Relaxed structures: R-3m BaGeF6(11-20) on R-3m CuInO2(01-12)

2 cells of BaGeF6(11-20) on 3 of CuInO2(01-12), with [0001] along [20-2-1]; the film is strained by +3.7% and −1.9% in the plane and −0.8% along its normal. The learned potential PET-MAD placed the film on the substrate, for up to three pairs of terminations. DFT then relaxed up to 6 Å on each side of the interface, with the rest of the substrate held and the rest of the film rigid, and the same atoms of each slab alone.

The interface (10 Ba, 27 Cu, 60 F, 10 Ge, 27 In and 54 O atoms), relaxed in r2SCAN+rVV10:
188
Lattice="3.2993 6.0915 0 -6.5986 6.0915 0 0 0 56" pbc="T T F"
O 0 0.641 7.377
O -3.299 6.732 7.377
O 0 6.732 7.377
In -1.65 1.771 7.978
Cu -3.299 5.005 7.973
Cu 0.001 5.005 7.973
In -4.949 7.862 7.978
In -1.65 7.862 7.978
Cu -3.299 11.096 7.973
O -3.299 3.211 8.4
O 0.001 3.211 8.4
O -3.299 9.302 8.4
O -1.65 1.596 10.125
O -4.949 7.688 10.125
O -1.65 7.688 10.125
In 0 2.924 10.588
In -3.3 9.015 10.588
In 0 9.015 10.588
Cu -4.947 5.954 10.688
Cu -1.647 5.954 10.688
Cu 1.652 5.954 10.688
O -1.65 4.205 11.183
O 1.649 4.205 11.183
O -1.65 10.296 11.183
O 0 2.47 12.736
O -3.299 8.562 12.736
O 0 8.562 12.736
Cu 0 0.731 13.308
In -1.65 3.776 13.308
In 1.65 3.776 13.308
Cu -3.299 6.822 13.308
Cu 0 6.822 13.308
In -1.65 9.868 13.308
O -3.299 5.083 13.881
O 0 5.083 13.881
O -3.299 11.174 13.881
O -1.65 3.364 15.45
O 1.65 3.364 15.45
O -1.65 9.455 15.45
Cu -1.65 1.624 16.022
In -3.299 4.67 16.022
In 0 4.67 16.022
Cu -4.949 7.715 16.022
Cu -1.65 7.716 16.022
In -3.299 10.761 16.022
O -4.949 5.976 16.595
O -1.65 5.976 16.595
O 1.65 5.976 16.595
O -3.299 4.257 18.164
O 0 4.257 18.164
O -3.299 10.348 18.164
Cu 0 2.518 18.736
In -4.949 5.563 18.736
In -1.65 5.563 18.736
In 1.65 5.563 18.736
Cu -3.299 8.609 18.736
Cu 0 8.609 18.736
O 0 0.778 19.309
O -3.299 6.87 19.309
O 0 6.87 19.309
O -4.949 5.15 20.878
O -1.65 5.151 20.878
O 1.65 5.151 20.878
In 0 0.365 21.45
Cu -1.65 3.411 21.45
Cu 1.65 3.411 21.45
In -3.299 6.457 21.45
In 0 6.457 21.45
Cu -1.65 9.502 21.45
O -1.65 1.672 22.023
O -4.949 7.763 22.023
O -1.65 7.763 22.023
O -3.299 6.044 23.592
O 0 6.044 23.592
O -3.299 12.135 23.592
Cu -3.299 4.304 24.164
Cu 0 4.304 24.164
In -4.949 7.35 24.164
In -1.65 7.35 24.164
In 1.65 7.35 24.164
Cu -3.299 10.396 24.164
O 0 2.565 24.737
O -3.299 8.656 24.737
O 0 8.656 24.737
O -4.953 6.937 26.301
O -1.652 6.939 26.298
O 1.655 6.937 26.304
In 0.004 2.152 26.881
Cu -4.954 5.202 26.876
Cu -1.649 5.21 26.877
Cu 1.653 5.21 26.912
In -3.307 8.233 26.875
In 0.002 8.235 26.866
O -1.65 3.464 27.41
O 1.653 3.459 27.447
O -1.655 9.542 27.405
O -0.005 1.754 29.028
O -3.302 7.799 29.02
O 0.009 7.817 29.001
Cu 0.046 6.007 29.417
Cu 3.266 6.037 29.425
In -1.667 3.137 29.541
Cu -3.32 5.989 29.463
In -1.659 9.159 29.529
In 1.658 3.104 29.587
O -3.279 10.434 30.147
O -3.35 4.288 30.193
O 0.009 4.325 30.2
F -4.828 7.468 31.502
F -1.144 2.338 31.634
F -2.417 8.469 31.734
F -0.106 7.203 31.771
Ba -2.143 10.987 32.743
F -3.014 6.244 32.813
F -4.475 9.538 32.825
Ba -0.517 4.766 32.877
F 1.917 6.207 32.861
Ge -3.717 7.898 32.868
F -2.975 3.341 33.005
Ge 1.077 7.802 32.962
F -4.961 7.298 34.023
F -0.982 2.305 34.123
F -2.634 8.45 34.174
F 0.012 7.175 34.255
F -4.171 4.241 35.25
F 0.806 4.204 35.239
F -1.852 5.404 35.238
F -3.487 11.487 35.234
Ba 0.32 1.743 36.495
F -2.237 3.177 36.473
Ge -3 4.806 36.492
Ge 1.962 4.799 36.493
F -3.755 6.441 36.504
F 1.208 6.426 36.519
Ba -1.344 7.854 36.517
F -3.885 9.259 36.499
F -4.153 4.207 37.749
F 0.796 4.207 37.749
F -1.828 5.384 37.75
F -3.477 11.475 37.75
F -1 2.337 38.847
F -4.978 7.252 38.847
F -0.029 7.252 38.847
F -2.65 8.429 38.847
F -2.932 3.382 40.102
Ba -0.514 4.794 40.1
F -3.049 6.209 40.1
F 1.9 6.209 40.1
Ge -3.815 7.841 40.101
Ge 1.134 7.841 40.101
F -4.581 9.474 40.102
Ba -2.164 10.886 40.1
F -1.003 2.338 41.355
F -4.978 7.253 41.355
F -0.029 7.253 41.355
F -2.653 8.43 41.355
F -4.154 4.207 42.453
F 0.795 4.207 42.453
F -1.825 5.383 42.453
F -3.475 11.475 42.453
F -2.236 3.165 43.706
Ge -2.988 4.794 43.693
Ge 1.961 4.794 43.693
F -3.739 6.423 43.705
F 1.21 6.423 43.705
F -3.886 9.256 43.706
Ba 0.311 1.748 43.757
Ba -1.339 7.839 43.757
F -4.146 4.211 44.953
F 0.803 4.211 44.953
F -1.831 5.377 44.952
F -3.481 11.469 44.952
F -1.048 2.363 46.12
F -4.923 7.219 46.117
F 0.026 7.219 46.117
F -2.698 8.455 46.12
Ba -0.514 4.793 47.268
Ba -2.164 10.884 47.268
F -3.02 3.352 47.398
F -2.955 6.232 47.399
F 1.993 6.232 47.399
Ge -3.812 7.838 47.428
Ge 1.136 7.838 47.428
F -4.669 9.443 47.398
F -1.051 2.458 48.619
F -4.928 7.123 48.615
F 0.021 7.124 48.615
F -2.701 8.55 48.619

The strained slab of R-3m BaGeF6(11-20) alone (10 Ba, 60 F and 10 Ge atoms), relaxed in r2SCAN+rVV10:
80
Lattice="3.2993 6.0915 0 -6.5986 6.0915 0 0 0 30.24" pbc="T T F"
F -1.06 2.44 6.602
F -4.937 7.106 6.606
F 0.013 7.105 6.605
F -2.71 8.531 6.602
F -3.027 3.332 7.825
F -2.963 6.213 7.82
F 1.986 6.212 7.819
Ge -3.82 7.818 7.793
Ge 1.129 7.818 7.793
F -4.677 9.424 7.824
Ba -0.523 4.774 7.953
Ba -2.173 10.866 7.953
F -1.055 2.344 9.1
F -4.93 7.2 9.104
F 0.019 7.2 9.104
F -2.704 8.435 9.1
F -4.155 4.192 10.268
F 0.795 4.193 10.268
F -1.84 5.36 10.268
F -3.491 11.452 10.268
Ba 0.303 1.729 11.466
F -2.244 3.147 11.515
Ge -2.998 4.776 11.528
Ge 1.952 4.776 11.528
F -3.748 6.407 11.514
F 1.2 6.406 11.515
Ba -1.345 7.82 11.466
F -3.894 9.239 11.514
F -4.16 4.188 12.768
F 0.788 4.188 12.768
F -1.835 5.365 12.769
F -3.485 11.457 12.769
F -1.008 2.319 13.866
F -4.986 7.234 13.867
F -0.037 7.234 13.867
F -2.658 8.41 13.866
F -2.939 3.363 15.121
Ba -0.522 4.776 15.12
F -3.056 6.19 15.12
F 1.893 6.19 15.12
Ge -3.822 7.823 15.12
Ge 1.127 7.823 15.12
F -4.589 9.455 15.121
Ba -2.172 10.867 15.12
F -1.011 2.319 16.374
F -4.985 7.234 16.374
F -0.036 7.234 16.374
F -2.66 8.411 16.374
F -4.161 4.188 17.472
F 0.788 4.188 17.472
F -1.833 5.364 17.472
F -3.482 11.456 17.472
F -2.244 3.146 18.726
Ge -2.996 4.775 18.712
Ge 1.953 4.775 18.712
F -3.747 6.405 18.725
F 1.202 6.405 18.725
F -3.893 9.238 18.726
Ba 0.303 1.729 18.776
Ba -1.347 7.821 18.776
F -4.153 4.192 19.972
F 0.796 4.192 19.972
F -1.839 5.359 19.971
F -3.489 11.45 19.971
F -1.056 2.345 21.14
F -4.931 7.201 21.136
F 0.018 7.201 21.136
F -2.705 8.436 21.14
Ba -0.522 4.774 22.287
Ba -2.172 10.866 22.287
F -3.027 3.333 22.417
F -2.963 6.213 22.419
F 1.986 6.213 22.419
Ge -3.82 7.819 22.448
Ge 1.129 7.819 22.448
F -4.677 9.425 22.417
F -1.059 2.44 23.638
F -4.936 7.105 23.634
F 0.013 7.105 23.634
F -2.708 8.531 23.638
